Relaxed structures from a DFT study of one NO molecule in organosilicate glass (SiCOH) with two methyl groups to three Si (modelled as Si27C18O45H54)

They can include metastable forms, forms that only their symmetry keeps from distorting, and reference structures, such as a clean host or a free molecule. Many lattices were held, and may come from another functional. Learned potentials proposed many of the starting structures, and made any amorphous part.

A cell of the film with one added NO (18 C, 54 H, 1 N, 46 O and 27 Si atoms, net moment 1 μB), relaxed in r2SCAN+rVV10:
146
Lattice="12.2926 -0.1886 -0.4651 -0.1906 12.2777 -0.1508 -0.4662 -0.141 12.1896" pbc="T T T"
C 3.077 7.038 -0.175
O 5.139 8.954 -0.174
O 11.077 10.457 -0.242
O 10.477 2.586 -0.018
Si 2.151 11.352 -0.031
Si 5.017 0.533 0.052
H 8.992 5.225 0.071
H 3.777 6.307 0.246
H 2.081 6.8 0.21
O 0.798 2.433 0.297
H 10.733 5.296 0.334
Si 3.605 8.729 0.301
H 8.754 12.089 0.304
O 3.551 0.066 0.553
O 5.472 3.664 0.622
Si 11.793 2.071 0.793
O 7.966 2.707 0.777
C 9.767 5.581 0.759
Si 9.622 7.389 0.943
O 7.122 10.233 0.984
Si 11.84 11.216 0.958
O 11.612 0.49 1.132
O 1.145 11.244 1.225
O 5.855 1.161 1.299
Si 6.489 2.671 1.422
O 8.112 7.809 1.411
H 9.638 5.048 1.703
O 3.473 8.978 1.891
O 10.657 8.009 2.065
Si 7.643 9.199 2.116
C 12.027 3.017 2.352
O 11.456 10.542 2.375
H -0.123 4.274 2.623
O 8.95 9.831 2.849
H 7.404 0.082 2.933
H 1.888 6.436 2.857
H 0.749 7.796 2.896
H 2.549 0.487 3.044
H 11.161 2.909 3.014
O 6.589 3.112 2.96
Si 10.512 9.366 2.978
H 3.552 3.422 3.082
O 6.477 8.952 3.183
H 0.617 2.839 3.353
C 1.627 7.363 3.383
Si 3.071 8.499 3.39
H 4.166 5.028 3.521
H 9.031 4.521 3.796
C 4.036 4 3.878
C 7.631 0.169 3.999
O 4.335 7.675 4.01
C 2.32 0.365 4.105
H 8.268 1.049 4.141
H 8.015 11.567 4.143
H 1.254 0.134 4.205
Si 5.668 3.269 4.31
O 2.767 9.83 4.27
O 6.741 6.63 4.378
H 1.347 7.085 4.405
Si 5.886 8.012 4.371
O 4.75 11.566 4.381
H 9.717 6.006 4.476
H 2.52 1.313 4.617
H 3.361 4.024 4.739
C 9.127 5.114 4.712
C 10.982 9.086 4.73
Si 3.17 11.339 4.727
Si 6.116 0.306 5.02
O 5.489 1.812 4.997
H 10.38 8.297 5.192
O 6.513 4.196 5.343
Si 7.446 5.527 5.343
H -0.253 9.006 5.282
H 10.822 10.005 5.306
H 9.685 4.514 5.438
C 5.96 8.864 5.986
H 5.334 9.757 5.956
H 6.976 9.172 6.245
O 2.98 11.438 6.337
O 6.52 -0.046 6.555
H 8.403 2.17 6.645
H 4.483 5.264 6.705
O 0.442 5.799 6.715
O 7.506 6.115 6.848
H 5.599 8.217 6.791
H 11.929 0.427 7.281
N -0.061 6.691 7.271
H 3.509 3.96 7.412
C 8.835 2.257 7.647
C 4.062 4.879 7.637
H 9.437 3.172 7.678
H 3.231 8.665 7.704
H 9.506 1.405 7.8
Si 3.189 11.102 7.906
H 3.349 5.618 8.02
H 1.582 9.245 7.972
Si 6.221 11.827 7.955
H -0.48 11.207 8.134
C 2.628 9.386 8.268
O 7.321 10.685 8.285
O 4.754 11.263 8.306
H 9.97 5.877 8.448
Si 7.595 6.471 8.43
O 6.384 3.39 8.462
C -0.308 -0.03 8.629
O 7.61 8.085 8.566
H 11.066 -0.09 8.747
O 2.546 -0.068 8.904
Si 7.485 2.288 8.902
Si 5.361 4.568 8.902
O 6.75 0.842 9.012
C 9.132 5.756 9.144
O 6.245 5.916 9.163
H 11.412 7.692 9.32
H 2.714 9.154 9.334
Si 7.71 9.505 9.312
H 9.022 4.693 9.369
Si 1.174 0.349 9.652
H 11.457 3.971 9.816
H 0.682 4.944 9.799
O 9.236 9.751 9.791
O 1.249 1.93 10.02
C 11.73 8.445 10.049
H 0 9.408 9.988
H 9.395 6.256 10.08
O 4.625 4.134 10.282
O 8.066 2.668 10.384
C 0.157 4.462 10.63
O 6.72 9.516 10.581
H 2.602 6.757 10.929
Si 10.255 9.135 10.897
O 0.87 11.782 10.891
H 9.209 -0.207 11.038
O 4.402 1.593 11.147
H 7.457 -0.114 11.206
Si 1.09 2.998 11.238
H 0.123 8.154 11.219
H 0.016 5.212 11.415
Si 4.144 3.181 11.471
O 5.116 11.39 11.474
C 8.4 0.166 11.674
O 9.473 7.956 11.702
Si 8.492 1.984 11.805
O 2.575 3.427 11.758
O 2.245 9.747 11.765
Si 5.792 9.952 11.808

A cell of the film with one added NO (18 C, 54 H, 1 N, 46 O and 27 Si atoms, net moment 1 μB), relaxed in r2SCAN+rVV10:
146
Lattice="12.2926 -0.1886 -0.4651 -0.1906 12.2777 -0.1508 -0.4662 -0.141 12.1896" pbc="T T T"
C 3.057 7.052 -0.186
O 5.135 8.952 -0.171
O 11.071 10.485 -0.236
O 10.483 2.586 -0.027
Si 2.151 11.369 -0.021
Si 5.019 0.539 0.052
H 9.005 5.235 0.063
H 3.739 6.309 0.242
H 2.052 6.828 0.183
O 0.806 2.413 0.288
H 10.747 5.309 0.32
Si 3.599 8.734 0.305
H 8.744 12.103 0.33
O 3.552 0.082 0.562
O 5.471 3.668 0.622
C 9.781 5.59 0.749
Si 11.8 2.081 0.788
O 7.97 2.728 0.773
Si 9.632 7.397 0.941
O 7.125 10.229 0.977
Si 11.836 11.233 0.97
O 11.609 0.509 1.168
O 1.141 11.265 1.232
O 5.869 1.166 1.291
Si 6.494 2.678 1.42
O 8.119 7.81 1.409
H 9.656 5.055 1.692
O 3.471 8.969 1.897
O 10.664 8.017 2.064
Si 7.646 9.199 2.113
C 12.046 3.073 2.318
O 11.457 10.548 2.381
H 0.014 4.298 2.545
H 7.343 0.033 2.917
H 11.138 3.095 2.932
H 1.908 6.414 2.866
H 0.758 7.765 2.885
O 8.951 9.834 2.851
O 6.585 3.113 2.961
Si 10.513 9.37 2.984
H 2.528 0.49 3.069
H 3.541 3.412 3.082
O 6.477 8.951 3.177
H 0.566 2.841 3.386
C 1.634 7.341 3.384
Si 3.071 8.487 3.395
H 4.159 5.021 3.503
H 8.994 4.489 3.776
C 4.027 3.997 3.87
C 7.597 0.168 3.971
O 4.341 7.672 4.015
C 2.296 0.352 4.128
H 8.207 1.074 4.059
H 8.02 11.598 4.133
H 1.232 0.11 4.221
Si 5.659 3.269 4.308
O 2.756 9.817 4.272
O 6.75 6.629 4.37
H 1.343 7.067 4.404
Si 5.894 8.009 4.368
O 4.73 11.563 4.401
H 9.728 5.951 4.461
H 2.486 1.295 4.653
H 3.355 4.032 4.733
C 9.115 5.075 4.695
C 10.989 9.079 4.732
Si 3.15 11.325 4.741
O 10.858 0.385 4.762
Si 6.102 0.305 5.019
N 10.77 1.527 4.975
O 5.477 1.813 4.996
H 10.422 8.256 5.177
O 6.496 4.2 5.344
Si 7.447 5.52 5.335
H -0.235 9.036 5.271
H 10.799 9.98 5.323
H 9.662 4.453 5.411
C 5.973 8.862 5.982
H 5.35 9.758 5.951
H 6.99 9.167 6.239
O 2.953 11.407 6.35
O 6.525 -0.04 6.551
H 8.385 2.2 6.631
H 4.495 5.267 6.704
O 7.517 6.116 6.838
H 5.609 8.218 6.788
H 11.935 0.485 7.313
H 3.548 3.934 7.391
C 8.83 2.221 7.632
C 4.075 4.864 7.629
H 9.448 1.325 7.748
H 9.487 3.095 7.691
H 3.249 8.652 7.745
Si 3.186 11.088 7.918
Si 6.22 11.826 7.949
H 3.34 5.581 8.012
H 1.596 9.216 8.028
H -0.469 11.244 8.093
C 2.644 9.372 8.307
O 7.322 10.684 8.278
O 4.755 11.258 8.296
H 9.979 5.868 8.426
Si 7.605 6.472 8.42
O 6.399 3.389 8.459
C -0.302 -0.009 8.631
O 7.622 8.086 8.566
H 11.073 -0.093 8.756
O 2.551 -0.075 8.914
Si 7.489 2.277 8.899
Si 5.373 4.566 8.897
O 6.743 0.837 9.015
C 9.146 5.755 9.129
O 6.257 5.914 9.154
H 11.423 7.737 9.316
Si 7.708 9.507 9.31
H 9.033 4.692 9.357
H 2.747 9.154 9.374
Si 1.181 0.354 9.657
H 0.641 4.941 9.801
O 9.229 9.768 9.799
H 11.435 3.957 9.859
O 1.263 1.937 10.014
H 0 9.458 10.003
H 9.418 6.256 10.062
C 11.733 8.485 10.053
O 4.638 4.135 10.28
O 8.076 2.659 10.376
C 0.141 4.457 10.647
O 6.708 9.517 10.572
H 2.596 6.776 10.917
Si 10.253 9.159 10.903
O 0.872 11.795 10.899
H 9.19 -0.215 11.058
O 4.403 1.597 11.146
H 7.44 -0.108 11.236
Si 1.095 2.998 11.236
H 0.128 8.191 11.219
H 0.016 5.206 11.434
Si 4.147 3.186 11.469
O 5.107 11.387 11.476
C 8.389 0.17 11.695
O 9.48 7.972 11.703
Si 8.494 1.989 11.806
O 2.578 3.437 11.753
O 2.246 9.764 11.78
Si 5.787 9.95 11.806

A cell of the film with one added NO (18 C, 54 H, 1 N, 46 O and 27 Si atoms, net moment 1 μB), relaxed in r2SCAN+rVV10:
146
Lattice="12.2926 -0.1886 -0.4651 -0.1906 12.2777 -0.1508 -0.4662 -0.141 12.1896" pbc="T T T"
C 3.06 7.058 -0.208
O 5.139 8.954 -0.165
O 11.054 10.502 -0.225
O 10.471 2.6 -0.017
Si 2.149 11.371 -0.007
Si 5.014 0.54 0.069
H 9.029 5.243 0.054
H 3.749 6.31 0.2
H 2.059 6.824 0.168
O 0.792 2.422 0.26
H 10.771 5.33 0.317
Si 3.601 8.734 0.302
H 8.729 12.117 0.345
O 3.549 0.083 0.584
O 5.448 3.67 0.63
C 9.801 5.605 0.742
Si 11.801 2.101 0.78
O 7.956 2.747 0.78
Si 9.637 7.41 0.933
O 7.133 10.225 0.985
Si 11.828 11.25 0.977
O 11.617 0.531 1.172
O 1.131 11.26 1.24
O 5.864 1.174 1.305
Si 6.48 2.69 1.429
O 8.126 7.807 1.418
H 9.677 5.068 1.685
O 3.468 8.956 1.896
O 10.677 8.042 2.042
Si 7.647 9.193 2.123
C 12.071 3.113 2.292
O 11.435 10.58 2.394
H 0.05 4.329 2.494
H 7.342 0.039 2.918
H 11.171 3.158 2.913
H 1.9 6.415 2.854
H 0.749 7.764 2.891
O 8.945 9.822 2.875
O 6.57 3.13 2.968
Si 10.515 9.376 2.988
H 2.532 0.493 3.073
H 3.529 3.43 3.089
O 6.469 8.941 3.176
H 0.59 2.884 3.361
C 1.627 7.336 3.382
Si 3.064 8.481 3.395
H 4.14 5.034 3.54
H 8.971 4.489 3.769
C 4.012 4.003 3.889
C 7.591 0.171 3.974
O 4.332 7.668 4.02
C 2.296 0.352 4.131
H 8.2 1.077 4.069
H 8.014 11.601 4.137
H 1.231 0.111 4.221
Si 5.645 3.274 4.318
O 2.749 9.815 4.266
O 6.739 6.622 4.376
H 1.341 7.051 4.4
Si 5.885 8.004 4.371
O 4.726 11.558 4.398
H 9.719 5.938 4.464
H 2.484 1.293 4.659
O 10.767 1.362 4.736
C 9.1 5.064 4.693
C 11.012 9.04 4.722
Si 3.147 11.321 4.74
N 10.981 0.221 4.846
H 3.338 4.02 4.751
Si 6.093 0.305 5.018
O 5.463 1.811 4.993
H 10.49 8.167 5.125
H -0.202 9.048 5.248
Si 7.437 5.516 5.343
O 6.484 4.197 5.359
H 9.646 4.432 5.401
H 10.776 9.9 5.355
C 5.969 8.86 5.984
H 5.346 9.755 5.955
H 6.987 9.165 6.237
O 2.954 11.397 6.35
O 6.511 -0.034 6.553
H 8.418 2.174 6.649
H 4.494 5.277 6.713
O 7.517 6.119 6.842
H 5.609 8.216 6.792
H 11.919 0.452 7.324
H 3.548 3.944 7.4
C 4.078 4.873 7.639
C 8.848 2.221 7.656
H 9.491 3.105 7.708
H 3.257 8.643 7.745
H 9.477 1.335 7.795
Si 3.185 11.081 7.919
H 3.346 5.59 8.029
H 1.603 9.202 8.028
Si 6.214 11.831 7.951
H -0.472 11.215 8.108
C 2.65 9.362 8.307
O 7.315 10.687 8.274
O 4.75 11.263 8.303
H 9.983 5.873 8.42
Si 7.61 6.477 8.424
O 6.407 3.393 8.451
C -0.312 -0.038 8.645
O 7.625 8.091 8.573
H 11.064 -0.128 8.771
O 2.541 -0.089 8.913
Si 7.491 2.281 8.904
Si 5.381 4.566 8.899
O 6.742 0.842 9.017
C 9.154 5.762 9.128
O 6.265 5.915 9.162
H 11.426 7.754 9.33
Si 7.706 9.517 9.311
H 9.041 4.7 9.359
H 2.754 9.145 9.374
Si 1.175 0.344 9.659
H 11.432 3.962 9.821
H 0.641 4.943 9.766
O 9.227 9.788 9.796
O 1.253 1.933 9.992
H 0.002 9.476 10.015
H 9.431 6.266 10.057
C 11.732 8.505 10.066
O 4.654 4.125 10.282
O 8.065 2.669 10.385
C 0.138 4.46 10.611
O 6.709 9.529 10.575
H 2.587 6.8 10.893
Si 10.246 9.18 10.906
O 0.874 11.805 10.914
H 9.183 -0.2 11.077
H 7.433 -0.096 11.246
O 4.395 1.592 11.156
Si 1.086 3.002 11.209
H 0.123 8.215 11.238
H 0.011 5.211 11.397
Si 4.141 3.183 11.467
O 5.106 11.389 11.496
C 8.378 0.184 11.709
O 2.569 3.44 11.726
O 9.466 7.988 11.693
Si 8.482 2.003 11.817
O 2.249 9.77 11.787
Si 5.791 9.953 11.815

A cell of the film with one added NO (18 C, 54 H, 1 N, 46 O and 27 Si atoms, net moment 1 μB), relaxed in r2SCAN+rVV10:
146
Lattice="12.2926 -0.1886 -0.4651 -0.1906 12.2777 -0.1508 -0.4662 -0.141 12.1896" pbc="T T T"
N 7.111 6.319 -0.274
O 10.018 8.076 -0.346
O 10.957 10.533 -0.249
O 10.372 2.739 -0.115
Si 6.258 10.008 -0.135
Si 2.249 11.39 -0.128
Si 5.1 0.467 0.161
Si 3.534 8.59 0.169
O 6.119 6.279 0.334
O 5.074 9.063 0.408
H 8.901 -0.104 0.502
Si 11.771 2.187 0.508
H 11.037 5.435 0.459
O 3.641 -0.007 0.667
O 5.352 3.568 0.741
H 9.325 5.131 0.748
O 7.91 2.808 0.785
Si 11.806 11.376 0.828
O 11.547 0.637 0.935
O 1.08 11.41 0.969
C 10.2 5.669 1.123
O 7.328 10.161 1.072
Si 9.89 7.464 1.156
O 5.945 1.11 1.392
Si 6.472 2.66 1.501
O 2.881 8.177 1.591
O 8.387 7.808 1.712
H 10.433 5.285 2.118
H 0.371 4.335 2.199
O 10.944 8.242 2.15
Si 7.863 9.237 2.295
O 11.554 10.823 2.323
C 0.059 3.316 2.444
H 11.577 3.183 2.751
H 0.922 2.793 2.871
H 2.649 0.583 2.965
O 6.588 3.087 3.042
Si 10.742 9.611 3.031
O 9.146 9.961 2.978
H 7.589 0.124 3.071
H 3.542 3.26 3.131
Si 3.029 8.279 3.21
O 6.708 9.031 3.381
H 4.102 4.888 3.546
H 0.709 7.556 3.636
O 4.473 7.65 3.619
O 2.941 9.841 3.654
H 8.972 4.531 3.756
H 1.858 6.215 3.766
C 3.995 3.865 3.925
C 2.414 0.334 4.004
C 1.703 7.275 3.995
H 1.349 0.088 4.068
C 7.75 0.2 4.15
H 8.332 1.108 4.341
Si 5.898 7.977 4.321
O 4.85 11.54 4.272
H 8.159 11.621 4.311
Si 5.65 3.208 4.386
O 6.759 6.601 4.381
Si 3.26 11.219 4.45
H 2.606 1.214 4.628
H 9.732 5.887 4.612
C 9.081 5.014 4.733
H 3.306 3.88 4.775
C 11.341 9.442 4.759
Si 6.165 0.245 5.07
O 5.538 1.755 5.098
H 1.725 7.385 5.085
H 0.138 9.523 5.246
H 10.896 8.579 5.264
H 11.081 10.341 5.329
O 6.433 4.197 5.406
H 9.576 4.309 5.408
Si 7.419 5.491 5.365
C 5.655 8.664 6.002
H 5.009 9.543 5.977
O 2.972 10.978 6.034
H 6.606 8.956 6.452
O 6.258 12.056 6.452
H 8.246 2.176 6.642
H 5.197 7.918 6.661
H 4.168 5.003 6.762
O 7.514 6.089 6.865
H 11.466 0.564 7.614
C 8.67 2.101 7.648
H 3.23 3.764 7.625
H 9.208 1.152 7.721
C 3.807 4.688 7.746
Si 2.962 11.004 7.65
H 9.393 2.914 7.771
H 1.416 9.11 7.842
H 3.101 8.585 7.999
Si 5.985 11.748 8.008
H 3.134 5.465 8.126
H 11.297 11.196 8.11
O 4.447 11.323 8.234
O 2.16 -0.073 8.274
C 2.389 9.371 8.274
O 6.237 3.306 8.39
C 11.702 -0.035 8.5
Si 7.46 6.397 8.455
O 6.964 10.56 8.495
O 7.437 8.006 8.627
H 9.845 5.964 8.706
Si 7.31 2.201 8.889
Si 5.213 4.449 8.903
O 6.54 0.778 9.035
O 6.054 5.835 9.067
H 11.023 0.268 9.305
C 8.949 5.699 9.279
H 11.305 7.83 9.268
H 8.909 4.611 9.367
H 2.289 9.372 9.363
Si 1.164 0.415 9.453
H 11.67 4.185 9.474
Si 7.45 9.373 9.464
H 0.981 5.036 9.563
O 1.436 1.999 9.727
H -0.215 9.604 9.924
O 8.962 9.687 9.947
C 11.591 8.597 9.996
C 0.373 4.576 10.348
H 9.059 6.103 10.29
O 7.872 2.646 10.358
O 4.657 4.028 10.37
H 3.767 7.175 10.396
H 2.01 7.086 10.613
O 6.473 9.227 10.746
O 1.291 11.856 10.659
Si 10.127 9.164 10.948
Si 1.134 3.019 10.962
H 9.173 -0.132 11.092
C 2.968 7.077 11.14
H 0.043 8.351 11.136
H 7.422 -0.089 11.241
O 4.446 1.498 11.231
H 0.259 5.306 11.158
Si 4.122 3.077 11.538
H 3.083 6.105 11.627
O 5.214 11.319 11.611
C 8.351 0.233 11.713
O 2.538 3.314 11.739
Si 8.393 2.057 11.788
O 2.261 9.739 11.771
O 0.14 2.263 11.995

A cell of the film with one added NO (18 C, 54 H, 1 N, 46 O and 27 Si atoms, net moment 1 μB), relaxed in r2SCAN+rVV10:
146
Lattice="12.2926 -0.1886 -0.4651 -0.1906 12.2777 -0.1508 -0.4662 -0.141 12.1896" pbc="T T T"
O 10.014 8.114 -0.478
O 11.019 10.549 -0.519
Si 8.849 2.233 -0.297
Si 6.312 10.069 -0.28
C 3.2 6.956 -0.165
Si 2.191 11.242 -0.056
O 5.223 8.915 0.005
Si 4.987 0.48 0.15
O 10.342 2.774 0.052
H 2.176 6.709 0.135
O 0.655 3.145 0.202
H 3.867 6.232 0.316
Si 3.66 8.653 0.348
O 11.883 0.667 0.415
H 8.986 -0.066 0.593
Si 11.78 2.275 0.625
O 5.302 3.629 0.642
H 11.253 5.604 0.626
Si 11.803 11.385 0.611
O 3.539 -0.043 0.656
H 9.54 5.188 0.691
O 7.842 2.814 0.853
O 7.256 10.225 1.026
C 10.312 5.811 1.149
Si 9.886 7.582 1.052
O 1.065 11.103 1.096
O 5.803 1.17 1.378
Si 6.359 2.712 1.48
O 8.36 7.869 1.571
O 3.379 8.912 1.916
O 10.889 8.479 2.001
O 11.175 11.115 2.077
H 10.419 5.491 2.188
Si 7.76 9.242 2.211
C 11.995 2.71 2.398
H 11.991 3.792 2.551
H 2.603 0.373 2.904
Si 10.602 9.826 2.892
H 7.478 0.261 3.021
H 11.19 2.278 3.002
O 6.42 3.186 3.01
H 1.805 6.416 3.026
O 8.979 9.966 3.012
H 3.452 3.439 3.073
H 0.653 2.505 3.237
H 0.728 7.818 3.154
O 6.531 8.958 3.193
Si 3.094 8.449 3.444
H 8.816 4.425 3.62
C 1.626 7.351 3.569
H 3.942 5.036 3.664
C 3.858 3.978 3.937
H 1.291 0.023 4.047
C 2.351 0.287 3.964
O 4.398 7.619 3.964
C 7.667 0.358 4.093
H 8.099 11.792 4.249
H 8.233 1.282 4.259
O 2.879 9.801 4.321
O 4.812 11.609 4.343
H 2.502 1.263 4.439
Si 5.52 3.318 4.375
O 6.833 6.668 4.405
Si 5.927 8.011 4.368
H 9.732 5.692 4.462
C 11.387 9.743 4.546
C 9.017 4.875 4.599
H 1.424 7.09 4.614
Si 3.233 11.35 4.676
H 3.14 3.891 4.757
H 0.18 9.808 4.927
Si 6.111 0.382 5.066
O 5.409 1.858 5.072
H 10.983 8.905 5.122
H 11.191 10.663 5.106
H 9.487 4.115 5.232
Si 7.443 5.485 5.332
O 6.335 4.293 5.391
H 5.288 9.77 5.906
C 5.916 8.879 5.973
H 6.918 9.195 6.269
O 3.019 11.549 6.272
O 6.476 -0.01 6.601
H 4.034 4.725 6.674
O 7.711 6.058 6.83
N 10.357 7.135 6.84
H 5.52 8.24 6.768
H 8.766 1.709 6.905
O 11.083 6.226 6.916
H 11.684 0.31 7.403
H 3.525 3.199 7.433
C 3.823 4.235 7.627
H 9.432 3.153 7.686
H 3.163 8.821 7.777
H 1.496 9.405 7.811
C 9.016 2.157 7.873
Si 3.112 11.257 7.859
Si 6.16 11.837 7.995
H 2.978 4.753 8.092
H -0.468 11.092 8.135
C 11.695 11.908 8.086
C 2.496 9.561 8.232
H 9.799 1.548 8.334
O 6.478 3.305 8.314
O 7.183 10.62 8.291
Si 7.385 6.405 8.388
O 4.655 11.388 8.352
O 7.309 8.013 8.561
O 2.433 0.141 8.749
Si 5.281 4.319 8.74
O 5.904 5.823 8.75
H 10.809 11.879 8.729
Si 7.524 2.245 8.952
O 6.791 0.8 9.08
H 0.85 4.811 9.145
H 8.964 4.702 9.256
H 2.452 9.368 9.308
Si 7.584 9.418 9.286
H 11.563 4.229 9.371
H 9.609 6.341 9.409
H 11.506 7.544 9.371
C 8.701 5.736 9.485
Si 1.09 0.343 9.637
O 9.157 9.553 9.633
H -0.082 9.357 9.775
C 11.742 8.431 9.966
O 0.97 1.896 10.075
C 0.316 4.632 10.084
O 4.83 3.942 10.253
O 7.921 2.717 10.461
H 8.373 5.766 10.528
O 6.716 9.505 10.639
H 0.336 5.554 10.67
Si 10.231 9.103 10.764
O 1.027 11.699 10.817
H 2.82 6.675 10.942
Si 1.023 3.215 11.02
H 9.13 -0.093 11.124
O 4.317 1.496 11.21
H 0.195 8.334 11.18
H 7.395 -0.061 11.42
Si 4.121 3.112 11.416
O 2.561 3.486 11.472
O 5.131 11.351 11.598
O 2.332 9.655 11.748
C 8.358 0.267 11.811

A cell of the film (18 C, 54 H, 45 O and 27 Si atoms), relaxed in r2SCAN+rVV10:
144
Lattice="12.2926 -0.1886 -0.4651 -0.1906 12.2777 -0.1508 -0.4662 -0.141 12.1896" pbc="T T T"
O 9.952 8.089 -0.415
O 11.006 10.501 -0.253
Si 6.29 10.068 -0.176
O 10.484 2.596 -0.118
Si 2.241 11.377 -0.114
Si 5.084 0.511 0.132
O 0.791 2.36 0.15
H 9.014 5.235 0.241
Si 3.586 8.626 0.173
H 8.784 12.072 0.24
O 5.148 9.053 0.327
H 10.771 5.307 0.366
O 3.616 0.043 0.622
Si 11.808 2.086 0.687
O 5.528 3.646 0.651
O 8.017 2.696 0.786
C 9.841 5.594 0.864
Si 11.851 11.257 0.891
Si 9.709 7.404 1.042
O 1.131 11.299 1.042
O 11.604 0.526 1.096
O 7.309 10.263 1.071
O 5.916 1.155 1.372
Si 6.552 2.665 1.459
O 8.221 7.829 1.575
O 2.95 8.326 1.627
H 9.785 5.067 1.819
O 10.792 8.041 2.108
C 12.108 3.081 2.205
Si 7.793 9.25 2.244
O 11.582 10.585 2.333
H 0.01 4.321 2.439
H 2.609 0.559 2.941
H 11.247 3.039 2.88
H 7.576 0.108 3.036
O 6.661 3.11 2.996
Si 10.684 9.413 3.007
O 9.116 9.87 2.952
H 3.593 3.289 3.062
H 0.685 2.873 3.205
Si 3.016 8.316 3.251
O 6.633 9.066 3.331
H 4.167 4.922 3.448
H 0.687 7.521 3.49
H 1.866 6.207 3.589
O 4.436 7.655 3.693
C 4.054 3.905 3.842
H 9.025 4.493 3.839
O 2.901 9.838 3.81
C 1.666 7.243 3.888
C 2.385 0.351 3.991
H 1.321 0.108 4.078
C 7.741 0.172 4.115
H 8.357 1.057 4.311
Si 5.701 3.242 4.325
Si 5.886 8.015 4.324
O 4.825 11.574 4.277
H 8.121 11.571 4.271
O 6.775 6.655 4.364
H 9.73 5.968 4.526
Si 3.238 11.269 4.501
H 2.582 1.257 4.576
H 3.369 3.943 4.695
C 11.245 9.186 4.741
C 9.117 5.09 4.753
Si 6.163 0.272 5.043
O 5.567 1.794 5.041
H 1.62 7.266 4.982
H 10.765 8.326 5.22
Si 7.433 5.543 5.347
H 0.037 9.24 5.253
H 10.991 10.081 5.32
O 6.474 4.229 5.354
H 9.647 4.484 5.496
C 5.692 8.732 6
H 5.034 9.602 5.974
O 2.975 11.15 6.102
H 6.652 9.046 6.415
O 6.451 -0.158 6.586
H 8.306 2.277 6.628
H 4.35 5.15 6.711
H 5.263 7.995 6.689
O 7.473 6.137 6.85
H 11.571 0.625 7.533
H 3.435 3.822 7.452
H 9.225 1.151 7.64
C 8.739 2.131 7.623
C 3.953 4.765 7.655
Si 3.003 11.098 7.716
H 9.509 2.895 7.774
H 3.083 8.664 7.913
H 1.41 9.241 7.865
H 3.217 5.482 8.038
H 11.351 11.255 8.033
Si 6.034 11.808 7.997
C 2.406 9.448 8.272
O 4.512 11.354 8.269
O 2.249 0.025 8.425
C 11.738 0.026 8.434
O 6.357 3.392 8.416
Si 7.499 6.46 8.437
H 9.882 5.929 8.526
O 7.049 10.636 8.457
O 7.483 8.069 8.602
Si 7.399 2.246 8.884
Si 5.293 4.519 8.888
O 6.588 0.844 9.015
O 6.127 5.9 9.124
H 10.998 0.329 9.184
C 9.024 5.749 9.185
H 8.938 4.671 9.343
H 11.368 7.761 9.308
H 2.351 9.379 9.362
Si 7.53 9.445 9.425
Si 1.154 0.457 9.536
H 0.757 5.008 9.817
O 1.396 2.02 9.928
H 11.53 4.087 9.908
O 9.06 9.728 9.875
C 11.643 8.54 10.026
H -0.142 9.533 9.953
H 9.241 6.204 10.155
O 4.635 4.063 10.298
O 7.991 2.644 10.358
H 3.63 7.186 10.365
C 0.263 4.528 10.668
O 6.575 9.328 10.725
O 1.151 11.825 10.719
H 1.962 6.885 10.89
Si 10.162 9.154 10.921
H 9.207 -0.191 10.966
H 7.459 -0.123 11.163
O 4.457 1.549 11.208
Si 1.163 3.014 11.198
C 2.985 7.042 11.24
H 0.071 8.303 11.196
Si 4.187 3.138 11.517
H 0.206 5.259 11.482
C 8.406 0.163 11.621
O 5.196 11.361 11.581
H 3.315 6.13 11.746
O 2.333 9.765 11.727
Si 8.488 1.979 11.765
O 2.621 3.386 11.829
